Relaxed structures from a DFT study of these cases:
- the reaction In(hfac)* + F* + Hhfac(g) → In(hfac)2* + HF(g) at a top In atom (originally bonded to 3 O and 3 F) on fluorinated bixbyite In2O3(111), with 3.4 F per nm²
- the reaction In* + 3 F* + 2 Hhfac(g) → In vacancy + InF(hfac)2(g) + 2 HF(g) at a top In atom (originally bonded to 3 O and 3 F) on fluorinated bixbyite In2O3(111), with 3.4 F per nm²
- the reaction In* + 3 F* → In vacancy + InF3(g) at a top In atom (originally bonded to 3 O and 3 F) on fluorinated bixbyite In2O3(111), with 3.4 F per nm²
- the reaction In(hfac)2* + F* → In vacancy + InF(hfac)2(g) at a top In atom (originally bonded to 3 O and 3 F) on fluorinated bixbyite In2O3(111), with 3.4 F per nm²
- a top In atom (originally bonded to 3 O and 3 F) carrying 1 hfac (the surface has 1 F fewer) on fluorinated bixbyite In2O3(111), with 3.4 F per nm²
- a top In atom (originally bonded to 3 O and 3 F) carrying 2 hfac (the surface has 2 F fewer) on fluorinated bixbyite In2O3(111), with 3.4 F per nm²

They can include metastable forms and reference structures, such as a clean host or a free molecule. Learned potentials proposed many of the starting structures, and made any amorphous part.

A slab (C10F22H2In48O70), relaxed in r2SCAN+rVV10 with the first 43 atoms held:
152
Lattice="14.3236 0 0 -7.1618 12.4046 0 0 0 27.5" pbc="T T F"
F 4.151 0.143 6.001
F 12.12 3.526 6
F 5.206 8.733 6
F -0.077 6.39 6.285
F 1.662 9.144 6.285
F -1.592 9.274 6.285
O 3.451 6.006 6.653
O -3.689 6.41 6.653
O 0.23 12.391 6.653
O 8.844 3.03 6.839
O 5.36 3.228 6.839
O 7.274 6.145 6.839
O 10.521 0.148 6.889
O 2.026 3.216 6.889
O 8.93 9.039 6.889
In -1.907 5.341 7.19
In 3.485 8.084 7.189
In -1.586 11.382 7.19
In 3.672 1.929 7.34
In 7.034 1.99 7.258
In 10.812 2.217 7.339
In 9.079 5.097 7.258
In 5.366 5.315 7.258
In 6.993 8.256 7.339
In -0.003 8.269 7.433
In 1.715 5.209 7.535
In -3.512 8.311 7.535
In 1.789 11.287 7.535
In 0.351 2.24 7.654
In -5.401 10.977 7.653
In 5.042 11.591 7.654
O 1.878 0.639 7.798
O 12.827 1.309 7.797
O 6.772 10.455 7.797
O -0.246 4.362 8.107
O 3.502 10.012 8.106
O -3.265 10.432 8.107
O 5.278 0.785 8.201
O 11.001 4.179 8.202
O 5.2 7.438 8.201
O -1.668 7.31 8.318
O 1.661 7.307 8.317
O -0.001 10.191 8.318
O 7.313 2.241 9.329
O 5.461 4.93 9.314
O 8.713 5.185 9.326
O 3.463 2.349 9.547
O 7.466 8.219 9.532
O 10.554 1.822 9.564
O 1.931 4.884 9.714
O -3.902 8.276 9.7
O 1.963 11.649 9.711
O 0.303 2.029 9.838
O -5.564 11.129 9.835
O 5.264 11.665 9.851
In 2.048 0.853 10.137
In 12.567 1.345 10.142
In 6.887 10.196 10.145
In 5.386 1.314 10.192
In 10.475 4.028 10.199
In 5.606 7.06 10.183
In 0.003 4.173 10.332
In -3.571 10.313 10.305
In 3.554 10.327 10.329
In 7.155 4.12 10.359
In 8.918 6.966 10.446
In 8.743 1.186 10.497
In 3.82 4.24 10.461
In 1.777 6.943 10.505
In -2.046 7.374 10.491
In 0.277 10.475 10.479
O -0.294 6.243 10.849
O 1.908 9.036 10.83
O -1.613 9.522 10.777
O -1.926 3.364 10.882
O 5.208 9.05 10.875
O -3.283 12.368 10.918
O 6.834 0.078 11.077
O 10.83 5.908 11.097
O 3.807 6.421 11.056
O 5.567 3.066 11.376
O 8.871 3.272 11.383
O 7.01 6.017 11.371
O 1.62 0.933 12.298
O 7.153 10.512 12.343
O 12.771 0.966 12.425
O 9.045 7.465 12.443
O 9.056 0.739 12.547
O 0.232 3.893 12.541
O 3.299 4.158 12.494
O -3.898 10.191 12.498
O 3.681 10.691 12.511
O 0.345 10.302 12.715
O 1.587 6.948 12.755
O -1.877 7.627 12.822
In -1.768 3.15 13.016
In 5.388 9.362 13.012
In -1.739 9.668 12.977
In -0.313 6.082 13.149
In 2.074 9.088 13.122
In -3.669 12.308 13.076
In 7.171 0.035 13.226
In 3.603 6.137 13.223
In 10.918 0.228 13.35
In 1.92 2.845 13.31
In 10.636 6.345 13.311
In -7.11 12.371 13.293
In 8.764 9.267 13.443
In 8.914 2.96 13.469
In 5.232 3.188 13.455
In 7.292 6.273 13.451
O -2.102 5.062 13.68
O 3.895 8.126 13.675
O -1.829 11.589 13.782
O 3.709 1.815 13.895
O 7.019 2.109 13.868
O 10.859 2.302 13.865
O 8.937 5.04 13.875
O 5.479 5.237 13.873
O 6.947 8.287 13.949
F -5.46 11.456 14.339
O 0.392 1.965 14.723
F -4.169 8.126 14.654
O 5.365 11.386 14.684
O 2.236 4.374 14.894
O 2.464 12.195 15.045
F 0.185 6.06 15.139
F 1.685 9.534 15.065
C 5.034 10.839 15.827
C 0.145 2.488 15.901
C 1.531 4.571 15.909
F 7.333 10.228 16.045
C 2.61 11.407 16.003
F 12.353 1.471 16.119
F 2.651 6.65 16.141
F 0.252 11.516 16.268
C 0.571 3.661 16.449
C 3.811 10.797 16.437
F 5.838 8.733 16.549
C 6.12 10.039 16.579
C -0.782 1.616 16.738
C 2.052 5.683 16.837
F 14.086 0.391 16.856
C 1.392 11.341 16.943
H 3.744 10.205 17.34
H 0.162 3.922 17.413
F 2.992 5.112 17.629
F 1.125 6.206 17.626
F 1.318 10.224 17.652
F 1.509 12.373 17.809
F 6.18 10.402 17.867
F -1.014 2.083 17.96

A slab (C10F22H2In48O70), relaxed in r2SCAN+rVV10 with the first 43 atoms held:
152
Lattice="14.3236 0 0 -7.1618 12.4046 0 0 0 27.5" pbc="T T F"
F 4.151 0.143 6.001
F 12.12 3.526 6
F 5.206 8.733 6
F -0.077 6.39 6.285
F 1.662 9.144 6.285
F -1.592 9.274 6.285
O 3.451 6.006 6.653
O -3.689 6.41 6.653
O 0.23 12.391 6.653
O 8.844 3.03 6.839
O 5.36 3.228 6.839
O 7.274 6.145 6.839
O 10.521 0.148 6.889
O 2.026 3.216 6.889
O 8.93 9.039 6.889
In -1.907 5.341 7.19
In 3.485 8.084 7.189
In -1.586 11.382 7.19
In 3.672 1.929 7.34
In 7.034 1.99 7.258
In 10.812 2.217 7.339
In 9.079 5.097 7.258
In 5.366 5.315 7.258
In 6.993 8.256 7.339
In -0.003 8.269 7.433
In 1.715 5.209 7.535
In -3.512 8.311 7.535
In 1.789 11.287 7.535
In 0.351 2.24 7.654
In -5.401 10.977 7.653
In 5.042 11.591 7.654
O 1.878 0.639 7.798
O 12.827 1.309 7.797
O 6.772 10.455 7.797
O -0.246 4.362 8.107
O 3.502 10.012 8.106
O -3.265 10.432 8.107
O 5.278 0.785 8.201
O 11.001 4.179 8.202
O 5.2 7.438 8.201
O -1.668 7.31 8.318
O 1.661 7.307 8.317
O -0.001 10.191 8.318
O 7.3 2.261 9.314
O 5.427 4.934 9.313
O 8.699 5.208 9.305
O 10.562 1.841 9.542
O 7.453 8.228 9.536
O 3.45 2.329 9.576
O 1.933 4.87 9.719
O -3.914 8.293 9.707
O 1.972 11.647 9.7
O -5.557 11.12 9.844
O 5.254 11.657 9.847
O 0.31 2.016 9.861
In 2.042 0.825 10.182
In 5.399 1.303 10.203
In 12.554 1.348 10.169
In 10.469 4.038 10.186
In 5.604 7.078 10.185
In 6.871 10.196 10.158
In 7.141 4.135 10.332
In 3.55 10.324 10.34
In 8.745 1.21 10.439
In 0.008 4.16 10.351
In 8.906 6.967 10.435
In -3.569 10.311 10.375
In 3.815 4.219 10.489
In 1.788 6.912 10.466
In -2.082 7.389 10.466
In 0.272 10.517 10.463
O -0.305 6.261 10.842
O 1.893 8.992 10.807
O -1.59 9.549 10.824
O -1.931 3.411 10.887
O 5.182 9.044 10.922
O -3.269 12.371 10.944
O 6.875 0.112 11.101
O 10.811 5.895 11.102
O 3.815 6.427 11.068
O 5.561 3.079 11.368
O 8.855 3.339 11.357
O 6.992 6.006 11.357
O 7.141 10.494 12.316
O 1.629 0.806 12.436
O 9.151 0.888 12.436
O 12.714 1.021 12.356
O 9.016 7.452 12.427
O 3.278 4.173 12.538
O 3.624 10.675 12.525
O 0.245 3.823 12.561
O -3.931 10.237 12.596
O 1.611 6.813 12.737
O -2.056 7.634 12.683
O 0.489 10.367 12.663
In -1.766 3.181 13.017
In 1.986 9.012 13.041
In -0.37 6.277 13.063
In 5.309 9.404 13.087
In -1.56 9.609 13.066
In -3.497 12.305 13.119
In 3.653 6.152 13.2
In 7.381 0.044 13.303
In 1.932 2.783 13.306
In 10.624 6.345 13.311
In 7.091 12.336 13.28
In 10.836 0.218 13.43
In 8.96 2.974 13.43
In 5.291 3.193 13.449
In 7.303 6.248 13.425
In 8.698 9.235 13.403
O -1.967 5.143 13.782
O 3.738 8.167 13.788
O -1.645 11.558 13.762
O 3.769 1.856 13.854
O 7.077 2.139 13.871
O 10.895 2.336 13.949
O 8.973 5.048 13.882
O 5.482 5.242 13.889
O 6.834 8.216 13.867
F -0.021 8.286 14.194
F 5.378 11.617 14.384
F -4.265 8.054 14.682
F 1.972 12.034 14.666
O 0.333 1.766 14.819
O 1.968 4.257 14.983
O 7.834 10.619 14.951
O -4.247 11.918 15.162
C 0.037 2.196 15.993
C 1.319 4.321 16.045
F 12.176 1.331 16.205
C 8.06 10.31 16.175
F 5.783 9.616 16.321
C -4.111 11.353 16.258
F 2.559 6.306 16.438
F 0.395 6.435 16.421
F 5.057 0.172 16.619
C 0.452 3.367 16.601
F -1.976 10.409 16.583
F 13.817 0.06 16.833
C 13.375 1.324 16.792
C 1.441 5.67 16.784
F 7.313 8.157 16.813
C 6.983 9.457 16.875
C -5.123 10.606 16.887
C -2.736 11.456 16.95
H 0.044 3.586 17.575
H -4.995 10.236 17.892
F 13.222 1.741 18.05
F 1.419 5.532 18.111
F 6.886 9.783 18.175
F -2.858 11.419 18.287

A molecule (C10F13H2InO4), relaxed in r2SCAN+rVV10:
30
C10F13H2InO4
In 0.653 0.749 -0.451
F 1.815 2.074 -1.253
O -1.286 1.608 -0.229
C -2.28 1.469 -0.994
C -3.47 2.356 -0.585
F -3.864 2.037 0.652
F -3.103 3.64 -0.593
F -4.517 2.215 -1.405
C -2.413 0.631 -2.098
C -1.401 -0.232 -2.507
C -1.654 -1.16 -3.709
F -2.864 -0.977 -4.251
F -0.736 -0.942 -4.654
F -1.563 -2.436 -3.318
O -0.253 -0.39 -2.007
H -3.341 0.637 -2.645
O 1.789 -1.025 -0.124
C 2.339 -1.397 0.95
C 3.191 -2.667 0.768
F 2.413 -3.673 0.353
F 3.793 -3.046 1.901
F 4.132 -2.454 -0.155
C 2.246 -0.824 2.215
C 1.456 0.293 2.473
C 1.372 0.829 3.914
F 2.141 0.136 4.763
F 1.758 2.106 3.948
F 0.108 0.758 4.346
O 0.749 0.959 1.667
H 2.788 -1.275 3.029
